Relaxed structures: R-3 CaSnO3(0001) on P63mc BeO(0001)B

1 cell of CaSnO3(0001) on 4 of BeO(0001)B, with [11-20] along [11-20]; the film is strained by −2.3% and −2.3% in the plane and +2.1% along its normal. The learned potential PET-MAD placed the film on the substrate, for up to three pairs of terminations. DFT then relaxed up to 6 Å on each side of the interface, with the rest of the substrate held and the rest of the film rigid, and the same atoms of each slab alone.

The interface (36 Be, 8 Ca, 60 O and 8 Sn atoms), relaxed in r2SCAN+rVV10:
112
Lattice="5.3774 0 0 2.6887 4.657 0 0 0 53.76" pbc="T T F"
Be 2.721 1.573 7.354
Be 5.344 1.572 7.355
Be 4.033 3.843 7.356
O 1.345 0.776 7.511
O 4.032 0.836 7.552
O 2.739 3.077 7.551
O 5.326 3.075 7.551
Be 4.034 0.738 9.151
Be 2.657 3.123 9.152
Be 5.41 3.122 9.151
Be 1.345 0.775 9.268
O 2.683 1.548 9.723
O 5.383 1.547 9.723
O 4.033 3.886 9.723
O 6.722 3.88 9.739
Be 2.689 1.552 11.368
Be 5.377 1.552 11.368
Be 4.033 3.881 11.368
Be 6.722 3.881 11.368
O 1.344 0.776 11.901
O 4.033 0.776 11.901
O 2.689 3.105 11.901
O 5.377 3.105 11.901
Be 1.344 0.776 13.552
Be 4.033 0.776 13.552
Be 2.689 3.105 13.552
Be 5.377 3.105 13.552
O 2.689 1.552 14.085
O 5.377 1.552 14.085
O 4.033 3.881 14.085
O 6.722 3.881 14.085
Be 2.689 1.552 15.735
Be 5.377 1.552 15.735
Be 4.033 3.881 15.735
Be 6.722 3.881 15.735
O 1.344 0.776 16.268
O 4.033 0.776 16.268
O 2.689 3.105 16.268
O 5.377 3.105 16.268
Be 1.344 0.776 17.918
Be 4.033 0.776 17.918
Be 2.689 3.105 17.918
Be 5.377 3.105 17.918
O 2.689 1.552 18.451
O 5.377 1.552 18.451
O 4.033 3.881 18.451
O 6.722 3.881 18.451
Be 2.689 1.552 20.101
Be 5.377 1.552 20.101
Be 4.033 3.881 20.101
Be 6.722 3.881 20.101
O 1.344 0.776 20.634
O 4.033 0.776 20.634
O 2.689 3.105 20.634
O 5.377 3.105 20.634
Be 1.339 0.781 22.258
Be 4.037 0.774 22.284
Be 2.682 3.108 22.271
Be 5.386 3.104 22.284
O 2.689 1.554 22.781
O 5.374 1.554 22.821
O 4.034 3.88 22.77
O 6.724 3.885 22.889
Be 2.63 1.542 24.39
Be 4.016 3.934 24.365
Be 5.432 1.522 24.477
Be 6.759 3.868 24.597
O 1.36 0.757 24.912
O 2.764 3.068 25.009
O 3.998 0.876 25.1
O 5.302 3.088 25.057
Be 3.973 2.382 25.95
Ca 5.183 4.647 26.895
O 4.069 2.677 27.509
O 7.163 4.492 27.832
O 1.504 1.652 27.857
Sn 5.156 1.438 28.813
Sn 2.427 3.014 29.033
O 3.546 1.681 30.079
O 6.061 2.8 30.117
O 3.135 4.609 30.131
Ca 5.162 4.604 31.104
Ca 5.163 1.499 31.954
O 1.808 1.407 32.934
O 4.231 3.295 32.938
O 6.761 4.451 32.936
Sn 2.474 3.051 33.939
Sn 5.162 4.604 34.296
O 3.138 1.589 35.3
O 6.252 3.206 35.299
O 3.407 4.359 35.3
Ca 5.162 1.499 36.292
Ca 2.474 3.051 37.134
O 4.231 0.191 38.129
O 1.383 1.346 38.128
O 4.497 2.96 38.125
Sn 5.162 4.604 39.13
Sn 5.162 1.499 39.487
O 0.875 0.101 40.49
O 3.407 1.254 40.491
O 5.827 3.141 40.491
Ca 2.474 3.051 41.483
Ca 5.163 4.602 42.321
O 1.516 1.73 43.315
O 4.097 2.879 43.313
O 7.19 4.54 43.312
Sn 5.163 1.498 44.411
Sn 2.474 3.05 44.611
O 3.518 1.669 45.669
O 6.133 2.838 45.667
O 3.146 4.644 45.671
Ca 5.162 4.603 46.424

The strained slab of R-3 CaSnO3(0001) alone (8 Ca, 24 O and 8 Sn atoms), relaxed in r2SCAN+rVV10:
40
Lattice="5.3774 0 0 2.6887 4.657 0 0 0 33.6" pbc="T T F"
Ca 5.163 4.603 7.127
O 1.494 1.722 7.831
O 4.115 2.866 7.832
O 7.191 4.564 7.831
Sn 5.163 1.498 8.9
Sn 2.474 3.05 9.091
O 0.456 0.005 10.188
O 3.534 1.664 10.188
O 6.121 2.826 10.188
Ca 5.162 4.603 11.198
Ca 5.162 1.498 12.033
O 1.807 1.407 13.02
O 4.231 3.295 13.024
O 6.76 4.45 13.023
Sn 2.473 3.051 14.026
Sn 5.162 4.603 14.382
O 3.137 1.589 15.386
O 6.252 3.205 15.386
O 3.407 4.359 15.386
Ca 5.162 1.499 16.378
Ca 2.473 3.051 17.22
O 4.231 0.19 18.215
O 1.383 1.346 18.214
O 4.496 2.959 18.212
Sn 5.162 4.603 19.217
Sn 5.162 1.499 19.573
O 0.875 0.101 20.577
O 3.407 1.254 20.577
O 5.826 3.141 20.578
Ca 2.473 3.051 21.569
Ca 5.163 4.602 22.407
O 1.516 1.73 23.401
O 4.096 2.879 23.399
O 7.19 4.54 23.399
Sn 5.163 1.497 24.497
Sn 2.474 3.05 24.698
O 3.517 1.669 25.756
O 6.133 2.837 25.754
O 3.145 4.644 25.758
Ca 5.162 4.603 26.511
